Relaxed crystal structures

Ti2BC (R-3m), relaxed in r2SCAN:
{"group": "R-3m", "cell": {"a": 3.051, "c": 31.902}, "sites": [["Ti", "6c", 0, 0, 0.0514], ["Ti", "6c", 0, 0, 0.2077], ["B", "6c", 0, 0, 0.3324], ["C", "6c", 0, 0, 0.4245]]}

YB2C (Pmma), relaxed in r2SCAN:
{"group": "Pmma", "cell": {"a": 6.118, "b": 3.543, "c": 4.139}, "sites": [["Y", "2e", 0.25, 0, 0.7024], ["B", "4j", 0.0966, 0.5, 0.171], ["C", "2d", 0, 0.5, 0.5]]}

Ti2CH (P3m1), relaxed in r2SCAN:
{"group": "P3m1", "cell": {"a": 3.079, "c": 4.985}, "sites": [["Ti", "1b", "1/3", "2/3", 0.222], ["Ti", "1c", "2/3", "1/3", 0.7548], ["H", "1b", "1/3", "2/3", 0.5958], ["C", "1a", 0, 0, -0.0047]]}

Ti2CH (R-3m), relaxed in r2SCAN:
{"group": "R-3m", "cell": {"a": 3.081, "c": 29.654}, "sites": [["Ti", "6c", 0, 0, 0.1206], ["Ti", "6c", 0, 0, 0.2904], ["H", "6c", 0, 0, 0.1858], ["C", "6c", 0, 0, 0.4142]]}

Ti2BC (C2/m), relaxed in r2SCAN:
{"group": "C2/m", "cell": {"a": 5.28, "b": 3.07, "c": 10.596, "beta": 92.56}, "sites": [["Ti", "4i", 0.0139, 0, 0.1543], ["Ti", "4i", 0.7007, 0, 0.3763], ["B", "4i", 0.667, 0, 0.0025], ["C", "4i", 0.3577, 0, 0.2747]]}
